Relaxed surfaces of CsC15Nb30O6 (P-31m)

Miller indices refer to the conventional cell with roughly a = 5.4 Å, c = 29.7 Å. A slab's termination, or an adsorbate's site, needn't be the most stable one. Unless it was free, the lattice is the bulk crystal's, which may come from another functional.

A (2-1-15) slab (75 C, 5 Cs, 150 Nb and 30 O atoms), relaxed in r2SCAN with the first 95 atoms held:
260
Lattice="9.4029 0 0 4.7014 32.6607 0 0 0 29.1995" pbc="T T F"
Nb 4.701 27.77 12.437
Nb 7.836 27.77 12.437
Nb 10.97 27.77 12.437
C 4.701 23.614 12.528
C 7.836 23.614 12.528
C 10.97 23.614 12.528
Nb 4.701 19.446 12.615
Nb 7.834 19.447 12.613
Nb 10.971 19.447 12.613
Nb 6.268 22.111 12.836
Nb 9.403 22.111 12.836
Nb 12.537 22.111 12.836
C 3.134 17.989 12.942
C 6.269 17.989 12.942
C 9.403 17.985 12.94
O 3.139 9.691 13.128
O 6.264 9.691 13.128
O 9.403 9.688 13.135
Nb 4.701 16.474 13.234
Nb 7.827 16.468 13.248
Nb 10.979 16.468 13.248
Cs 4.701 12.383 13.365
Nb 1.576 8.297 13.483
Nb 4.701 8.291 13.497
Nb 7.827 8.297 13.483
O 3.139 15.074 13.603
O 6.264 15.074 13.603
O 9.403 15.077 13.596
C 3.134 6.776 13.788
C 6.269 6.776 13.788
C 9.403 6.78 13.79
Nb 3.134 2.654 13.894
Nb 6.268 2.654 13.894
Nb 9.403 2.654 13.894
Nb 1.568 5.318 14.118
Nb 4.701 5.319 14.116
Nb 7.834 5.318 14.118
C 1.567 1.151 14.203
C 4.701 1.151 14.202
C 7.836 1.151 14.203
Nb 6.269 29.656 14.294
Nb 9.403 29.656 14.294
Nb 12.537 29.656 14.294
Nb 4.701 32.308 14.51
Nb 7.836 32.308 14.51
Nb 10.97 32.308 14.51
C 4.701 28.149 14.6
C 7.836 28.149 14.6
C 10.97 28.149 14.6
Nb 4.701 23.99 14.689
Nb 7.836 23.99 14.689
Nb 10.97 23.99 14.689
Nb 6.269 26.642 14.906
Nb 9.403 26.642 14.906
Nb 12.537 26.642 14.906
C 6.269 22.486 14.997
C 9.403 22.486 14.997
C 12.537 22.486 14.997
Nb 3.133 18.319 15.082
Nb 6.27 18.319 15.082
Nb 9.403 18.318 15.084
Nb 4.701 20.983 15.305
Nb 7.836 20.984 15.305
Nb 10.97 20.984 15.305
C 4.701 16.857 15.409
C 7.836 16.861 15.411
C 10.97 16.861 15.411
O 1.563 8.563 15.597
O 4.701 8.56 15.604
O 7.84 8.563 15.597
Nb 3.126 15.34 15.717
Nb 6.277 15.34 15.717
Nb 9.403 15.346 15.703
Cs 9.403 11.255 15.834
Nb 3.126 7.17 15.952
Nb 6.277 7.17 15.952
Nb 9.403 7.163 15.966
O 4.701 13.949 16.065
O 7.84 13.946 16.072
O 10.966 13.946 16.072
C 1.567 5.648 16.257
C 7.836 5.648 16.257
C 4.701 5.652 16.259
Nb 1.567 1.526 16.363
Nb 4.701 1.526 16.363
Nb 7.836 1.526 16.363
Nb 3.133 4.191 16.587
Nb 6.27 4.191 16.587
Nb 9.403 4.191 16.585
C 3.134 0.023 16.671
C 6.269 0.023 16.671
C 9.403 0.023 16.671
Nb 4.701 28.528 16.763
Nb 7.836 28.528 16.762
Nb 10.97 28.528 16.762
O 3.12 11.759 8.185
O 6.282 11.759 8.185
O 9.403 11.795 8.358
C 3.133 9.012 8.738
C 6.269 9.012 8.738
Nb 4.701 10.476 8.74
Nb 1.594 10.604 8.73
Nb 7.809 10.604 8.73
Cs 4.701 14.162 8.652
C 9.403 9.047 8.766
C 4.701 3.419 9.144
Nb 3.133 4.889 9.113
Nb 6.27 4.889 9.113
Nb 9.403 4.896 9.108
C 1.568 3.42 9.15
C 7.835 3.42 9.15
Nb 1.567 7.637 9.203
Nb 4.701 7.608 9.217
Nb 7.836 7.637 9.203
Nb 6.269 31.914 9.498
Nb 9.403 31.914 9.497
Nb 12.537 31.914 9.498
Nb 3.135 1.984 9.605
Nb 6.267 1.984 9.605
Nb 9.403 1.989 9.608
C 4.701 30.447 9.574
C 7.837 30.446 9.575
C 10.969 30.446 9.575
Nb 4.701 26.259 9.899
Nb 7.836 26.259 9.899
Nb 10.97 26.259 9.899
C 6.269 24.792 9.967
C 9.403 24.792 9.967
C 12.537 24.792 9.967
Nb 6.268 28.997 10.001
Nb 9.403 28.996 10.002
Nb 12.537 28.997 10.001
Nb 3.135 20.603 10.274
Nb 6.268 20.603 10.274
Nb 9.403 20.602 10.273
C 4.701 19.162 10.353
C 7.836 19.164 10.352
C 10.97 19.164 10.352
Nb 4.701 23.332 10.392
Nb 7.835 23.332 10.392
Nb 10.97 23.332 10.392
O 1.57 10.833 10.669
O 4.701 10.815 10.677
O 7.833 10.833 10.669
Nb 3.127 17.69 10.876
Nb 6.275 17.69 10.876
Nb 9.403 17.694 10.874
Nb 3.126 9.355 11.031
Nb 6.277 9.355 11.031
Cs 9.403 13.519 10.96
Nb 9.403 9.349 11.054
O 4.701 16.232 11.094
O 7.839 16.233 11.108
O 10.967 16.233 11.108
C 1.563 7.863 11.318
C 4.701 7.866 11.328
C 7.84 7.863 11.318
Nb 1.567 3.778 11.444
Nb 4.701 3.78 11.439
Nb 7.835 3.778 11.444
Nb 9.403 6.418 11.645
C 3.134 2.267 11.742
C 6.269 2.267 11.742
C 9.403 2.268 11.743
Nb 3.128 6.418 11.651
Nb 6.274 6.418 11.651
Nb 4.701 30.796 11.856
Nb 7.836 30.796 11.856
Nb 10.97 30.796 11.856
Nb 1.567 0.765 12.041
Nb 4.701 0.765 12.041
Nb 7.836 0.765 12.041
C 6.268 29.281 12.138
C 9.403 29.281 12.138
C 12.537 29.281 12.138
Nb 6.268 25.134 12.251
Nb 9.403 25.134 12.251
Nb 12.537 25.134 12.251
Nb 6.269 31.164 16.949
Nb 9.403 31.164 16.949
Nb 12.537 31.164 16.949
C 6.269 27.018 17.062
C 9.403 27.018 17.062
C 12.537 27.018 17.062
Nb 6.269 22.875 17.158
Nb 9.403 22.875 17.157
Nb 12.537 22.875 17.158
Nb 4.701 25.503 17.344
Nb 7.836 25.503 17.344
Nb 10.97 25.503 17.344
Nb 4.701 17.222 17.544
Nb 7.831 17.223 17.545
Nb 10.974 17.223 17.545
C 4.701 21.373 17.456
C 7.835 21.374 17.458
C 10.97 21.374 17.458
Nb 3.135 19.863 17.756
Nb 6.268 19.863 17.756
Nb 9.403 19.866 17.761
C 3.136 15.779 17.88
C 6.267 15.779 17.88
C 9.403 15.772 17.875
O 3.147 7.395 18.07
O 6.256 7.395 18.07
O 9.403 7.376 18.058
Nb 4.701 14.296 18.166
Nb 7.825 14.286 18.174
Nb 10.981 14.286 18.174
Nb 4.701 5.943 18.324
Nb 1.569 5.963 18.322
Nb 7.834 5.963 18.322
Cs 4.701 10.081 18.293
O 3.135 12.818 18.569
O 6.268 12.818 18.569
O 9.403 12.83 18.6
Nb 3.134 0.309 18.807
Nb 6.269 0.309 18.807
Nb 9.403 0.308 18.807
C 3.135 4.473 18.845
C 6.268 4.473 18.845
C 9.403 4.481 18.838
Nb 1.566 3.042 18.928
Nb 4.701 3.036 18.932
Nb 7.836 3.042 18.928
Nb 6.268 27.305 19.198
Nb 9.403 27.305 19.198
Nb 12.537 27.305 19.198
C 6.269 31.509 19.232
C 9.403 31.509 19.232
C 12.537 31.509 19.232
Nb 4.701 30.041 19.301
Nb 7.836 30.041 19.301
Nb 10.97 30.041 19.301
Nb 4.701 21.658 19.591
Nb 7.836 21.662 19.594
Nb 10.97 21.662 19.594
C 4.701 25.855 19.625
C 7.836 25.856 19.625
C 10.969 25.856 19.625
Nb 6.27 24.389 19.704
Nb 9.403 24.387 19.703
Nb 12.536 24.389 19.704
Nb 3.148 16.018 19.993
Nb 6.255 16.018 19.993
Nb 9.403 16.082 19.975
C 3.133 20.228 20.049
C 6.27 20.228 20.049
Nb 4.701 18.757 20.089
Nb 7.837 18.756 20.087
Nb 10.968 18.756 20.087
C 9.403 20.23 20.055
C 7.858 14.693 20.405
C 10.948 14.693 20.405
Nb 3.131 13.058 20.515
Nb 6.272 13.058 20.515
Nb 9.403 13.164 20.523
C 4.701 14.615 20.522
O 4.701 11.855 20.739
O 7.806 12.134 21.26
O 10.999 12.134 21.26
